Relaxed surfaces of TaCo6Ti (Fm-3m)

Miller indices refer to the conventional cell with roughly a = 7.1 Å. A slab's termination, or an adsorbate's site, needn't be the most stable one. Unless it was free, the lattice is the bulk crystal's, which may come from another functional.

A (111) slab (18 Co, 3 Ta and 3 Ti atoms), relaxed in PBEsol with the first 8 atoms held:
24
Lattice="5.0351 0 0 -2.5176 4.3605 0 0 0 25.1779" pbc="T T F"
Co 0 1.454 11.561
Ti 2.518 1.454 11.561
Co -1.259 3.634 11.561
Co 1.259 3.634 11.561
Co 1.259 0.727 13.617
Co 3.776 0.727 13.617
Ta 0 2.907 13.617
Co 2.518 2.907 13.617
Co 1.284 0.741 7.51
Co 3.751 0.741 7.51
Ti 0 2.907 7.521
Co 2.518 2.878 7.51
Ta 0 0 9.486
Co -1.242 2.19 9.506
Co 1.242 2.19 9.506
Co 0 4.341 9.506
Ti 0 0 15.659
Co 2.518 0.029 15.686
Co 1.284 2.166 15.686
Co 3.751 2.166 15.686
Co 0 1.453 17.646
Co -1.259 3.634 17.646
Co 1.259 3.634 17.646
Ta 2.518 1.454 17.722

A (110) slab (30 Co, 5 Ta and 5 Ti atoms), relaxed in PBEsol with the first 16 atoms held:
40
Lattice="5.0351 0 0 0 7.1207 0 0 0 26.229" pbc="T T F"
Ta 0 0 11.226
Co 2.518 0 11.226
Ti 0 3.56 11.226
Co 2.518 3.56 11.226
Co 1.259 1.78 12.485
Co 3.776 1.78 12.485
Co 1.259 5.341 12.485
Co 3.776 5.341 12.485
Co 0 0 13.744
Ti 2.518 0 13.744
Co 0 3.56 13.744
Ta 2.518 3.56 13.744
Co 1.259 1.78 15.003
Co 3.776 1.78 15.003
Co 1.259 5.341 15.003
Co 3.776 5.341 15.003
Co 1.225 1.727 7.603
Co 3.811 1.727 7.603
Co 1.225 5.394 7.603
Co 3.811 5.394 7.603
Co 0 3.56 8.638
Co 0 0 8.694
Ta 2.518 3.56 8.67
Ti 2.518 0 8.77
Co 1.269 1.795 9.976
Co 3.766 1.795 9.976
Co 1.269 5.325 9.976
Co 3.766 5.325 9.976
Ti 0 3.56 16.235
Ta 0 0 16.257
Co 2.518 0 16.286
Co 2.518 3.56 16.31
Co 1.264 1.786 17.575
Co 3.772 1.786 17.575
Co 1.264 5.335 17.575
Co 3.772 5.335 17.575
Ti 2.518 0 18.638
Co 0 3.56 18.63
Co 0 0 18.657
Ta 2.518 3.56 18.69

A (100) slab (18 Co, 3 Ta and 3 Ti atoms), relaxed in PBEsol with the first 8 atoms held:
24
Lattice="5.0351 0 0 0 5.0351 0 0 0 23.8009" pbc="T T F"
Co 1.259 1.259 11.01
Co 3.776 1.259 11.01
Co 1.259 3.776 11.01
Co 3.776 3.776 11.01
Ti 0 0 12.791
Co 2.518 0 12.791
Co 0 2.518 12.791
Ta 2.518 2.518 12.791
Co 1.29 1.29 7.516
Co 3.745 1.29 7.516
Co 1.29 3.745 7.516
Co 3.745 3.745 7.516
Ta 0 0 9.198
Co 2.518 0 9.223
Co 0 2.518 9.223
Ti 2.518 2.518 9.254
Co 1.255 1.255 14.591
Co 3.78 1.255 14.591
Co 1.255 3.78 14.591
Co 3.78 3.78 14.591
Ta 0 0 16.322
Co 2.518 0 16.252
Co 0 2.518 16.252
Ti 2.518 2.518 16.27

A (331) slab (42 Co, 7 Ta and 7 Ti atoms), relaxed in PBEsol with the first 20 atoms held:
56
Lattice="5.0351 0 0 2.5176 10.9738 0 0 0 26.3353" pbc="T T F"
Ta 2.518 4.043 11.534
Co 5.035 4.043 11.534
Co 3.776 9.53 11.534
Co 6.294 9.53 11.534
Ti 2.518 0.578 12.351
Co 5.035 0.578 12.351
Co 3.776 6.064 12.351
Co 6.294 6.064 12.351
Co 1.259 2.599 13.168
Co 3.776 2.599 13.168
Co 2.518 8.086 13.168
Ta 5.035 8.086 13.168
Co 2.518 4.621 13.984
Ti 5.035 4.621 13.984
Co 3.776 10.107 13.984
Co 6.294 10.107 13.984
Co 2.518 1.155 14.801
Ta 5.035 1.155 14.801
Co 3.776 6.642 14.801
Co 6.294 6.642 14.801
Co 2.518 10.446 7.587
Ti 5.035 10.408 7.619
Co 1.29 1.44 8.334
Co 3.745 1.44 8.334
Ta 5.035 6.934 8.357
Co 2.518 6.963 8.414
Co 3.782 8.925 9.037
Co 6.288 8.925 9.037
Co 2.518 3.423 9.12
Ti 5.035 3.472 9.138
Ta 5.035 0.009 9.9
Co 1.261 5.47 9.851
Co 3.774 5.47 9.851
Co 5.035 10.947 9.905
Co 1.247 2.038 10.723
Co 3.788 2.038 10.723
Ti 2.518 7.506 10.741
Co 5.035 7.486 10.671
Co 1.269 3.19 15.604
Co 3.767 3.19 15.604
Ti 2.518 8.653 15.599
Co 5.035 8.684 15.64
Co 3.8 10.676 16.425
Co 6.27 10.676 16.425
Ta 2.518 5.219 16.463
Co 5.035 5.237 16.51
Ti 2.518 1.736 17.201
Co 3.791 7.269 17.195
Co 6.279 7.269 17.195
Co 5.035 1.754 17.26
Co 1.216 3.692 17.929
Co 3.819 3.692 17.929
Co 2.518 9.249 17.98
Ta 5.035 9.271 18.057
Co 1.222 0.285 18.705
Co 3.813 0.285 18.705
